Relaxed crystal structures

KNaSO4 (P-3m1), relaxed in HSE06:
{"group": "P-3m1", "cell": {"a": 5.645, "c": 7.228}, "sites": [["K", "2d", "1/3", "2/3", 0.1698], ["Na", "1a", 0, 0, 0], ["Na", "1b", 0, 0, 0.5], ["S", "2d", "1/3", "2/3", 0.721], ["O", "2d", "1/3", "2/3", 0.5203], ["O", "6i", 0.191, 0.809, 0.7932]]}

NaLiSO4 (I-4), relaxed in HSE06:
{"group": "I-4", "cell": {"a": 4.906, "c": 7.3}, "sites": [["S", "2a", 0, 0, 0], ["Na", "2b", 0, 0, 0.5], ["Li", "2c", 0, 0.5, 0.25], ["O", "8g", 0.1413, 0.2021, 0.1157]]}

Na2S2O7 (P1), relaxed in PBEsol:
{"group": "P1", "cell": {"a": 6.263, "b": 6.612, "c": 5.41, "alpha": 69.94, "beta": 60.89, "gamma": 67.19}, "sites": [["Na", "1a", 0.301, 0.301, 0.208], ["Na", "1a", 0.7682, 0.7776, 0.1499], ["S", "1a", 0.3596, 0.8603, -0.179], ["S", "1a", 0.9498, 0.2769, 0.9419], ["O", "1a", 0.2033, 0.0793, -0.019], ["O", "1a", 0.5972, 0.7968, -0.1526], ["O", "1a", 0.8868, 0.3962, 0.1603], ["O", "1a", 0.3784, 0.9402, 0.5257], ["O", "1a", 0.2079, 0.7, 0.9916], ["O", "1a", 1.0432, 0.3956, 0.6472], ["O", "1a", 0.7647, 0.1608, 1.0129]]}

Na2S2O7 (C2), relaxed in PBEsol:
{"group": "C2", "cell": {"a": 7.019, "b": 6.448, "c": 7.471, "beta": 116.9}, "sites": [["Na", "4c", 0.1522, 0, 0.2965], ["S", "4c", 0.1111, 0.4739, 0.2157], ["O", "2a", 0, 0.6036, 0], ["O", "4c", 0.0566, 0.3434, 0.7801], ["O", "4c", 0.1787, 0.6419, 0.362], ["O", "4c", 0.2132, 0.8546, 0.7856]]}

Na2S2O7 (Fmm2), relaxed in HSE06:
{"group": "Fmm2", "cell": {"a": 7.075, "b": 13.381, "c": 6.471}, "sites": [["Na", "8c", 0, 0.1498, 0], ["S", "8c", 0, 0.107, 0.4739], ["O", "4a", 0, 0, 0.5972], ["O", "8c", 0, 0.1783, 0.6411], ["O", "16e", 0.17, 0.1088, 0.3508]]}

Na2S2O7 (P1), relaxed in PBEsol:
{"group": "P1", "cell": {"a": 5.128, "b": 5.793, "c": 7.072, "alpha": 70.64, "beta": 102.65, "gamma": 125.96}, "sites": [["Na", "1a", 0.728, 0.418, 0.528], ["Na", "1a", 0.3381, 0.7101, 0.0473], ["S", "1a", 0.1492, 1.0678, 0.1699], ["S", "1a", 0.9839, -0.0013, 0.7498], ["O", "1a", 0.2352, 0.1324, -0.0636], ["O", "1a", 0.4347, 0.335, 0.2175], ["O", "1a", 0.1762, 0.2294, 0.5801], ["O", "1a", 0.1324, 0.7968, 0.2779], ["O", "1a", 0.8515, 1.0489, 0.1585], ["O", "1a", 0.9399, 0.7158, 0.7805], ["O", "1a", 0.6913, -0.0218, 0.7651]]}

NaLiSO4 (Cc), relaxed in HSE06:
{"group": "Cc", "cell": {"a": 5.062, "b": 8.522, "c": 8.186, "beta": 93.62}, "sites": [["S", "4a", 0, 0.3014, 0], ["O", "4a", 0.2911, 0.3007, 0.0066], ["O", "4a", 0.8964, 0.1568, 0.9192], ["O", "4a", 0.892, 0.4398, 0.9117], ["O", "4a", 0.9092, 0.3017, 0.168], ["Li", "4a", 0.5103, 0.1523, 0.8904], ["Na", "4a", 0.0414, 0.9805, 0.1861]]}

Na2S2O7 (P1), relaxed in HSE06:
{"group": "P1", "cell": {"a": 5.313, "b": 5.419, "c": 7.152, "alpha": 69.26, "beta": 69.77, "gamma": 60.26}, "sites": [["Na", "1a", 0.463, 0.453, 0.941], ["Na", "1a", 0.6817, 0.6264, 0.3766], ["S", "1a", 0.2897, 0.1897, 0.6513], ["S", "1a", 1.0554, 1.0704, 0.0917], ["O", "1a", 0.0192, 0.2398, -0.143], ["O", "1a", 0.4497, 0.3373, 0.6565], ["O", "1a", 0.4575, 0.8777, 0.6766], ["O", "1a", 1.1226, 0.3291, 0.4947], ["O", "1a", 0.0552, 0.7937, 0.1183], ["O", "1a", 0.3288, 0.0466, 0.1103], ["O", "1a", 0.7865, 1.2694, 0.1978]]}
